Hg4SrBi2 (R-3m)

Hg4SrBi2 was derived from Li4SrAs2 (R-3m; itself a constructed crystal) by replacing Li by Hg, then replacing As by Bi.

The geometry is from r2SCAN (VASP, 450 eV cutoff) under symmetry constraints. Single-point runs followed with the hybrid HSE06 (VASP). Values from PBEsol (VASP) and the machine-learned potential PET-OMAD-S follow a separate relaxation.

Computing times, on virtual CPUs of a shared Intel Xeon server
Method | k-points | One run
r2SCAN (VASP) | 9×9×9 | not given
r2SCAN (GPAW) | 9×9×9 | 13 min on 8 CPUs
PBEsol (VASP) | 9×9×9 | not given
MS-B86bl (VASP) | 9×9×9 | not given
LAK (VASP) | 9×9×9 | not given
HSE06 (VASP) | 8×8×8 | not given
PET-OMAD-S | n/a | under 1 s on 1 CPU
One run is the wall time to compute the 7-atom cell from scratch, at fixed geometry with those k-points, plus any analysis of its bands, orbitals and charges, which differs between methods. HSE06 (VASP) takes its exact exchange from every second k-point along each axis.

HSE06 tends to make a metal's bands too wide and its moments too large, so a GGA is often nearer to measurement. The density of states is a broadened average over interpolated bands, and can be 20% or more from the value at the Fermi level itself. The k-mesh alone can make changes of about 3% in the density of states, so its trend here is hardly resolved.

Trigonal, R-3m (No. 166, hexagonal axes), with a = 5.324 Å, c = 25.803 Å
Hg 6c (0, 0, 0.1332), 6c (0, 0, 0.3900)
Bi 6c (0, 0, 0.2518)
Sr 3a (0, 0, 0)

Formation energy (eV/atom): r2SCAN gives −0.244, PBEsol gives −0.261, PET-OMAD-S gives −0.263
Volume per atom (Å³): r2SCAN gives 30.16, PBEsol gives 28.83, PET-OMAD-S gives 28.68
Bulk modulus (GPa): PET-OMAD-S gives 38
Density of states within 0.4 eV of E_F (states/eV per atom): r2SCAN gives 0.33, HSE06 gives 0.29, PBEsol gives 0.34

It has no band gap in r2SCAN, and the states at the Fermi level are mainly Bi p and Hg s. It has none in HSE06 either.

At 0 K, PET-OMAD-S finds no imaginary vibration in a supercell of 56 atoms.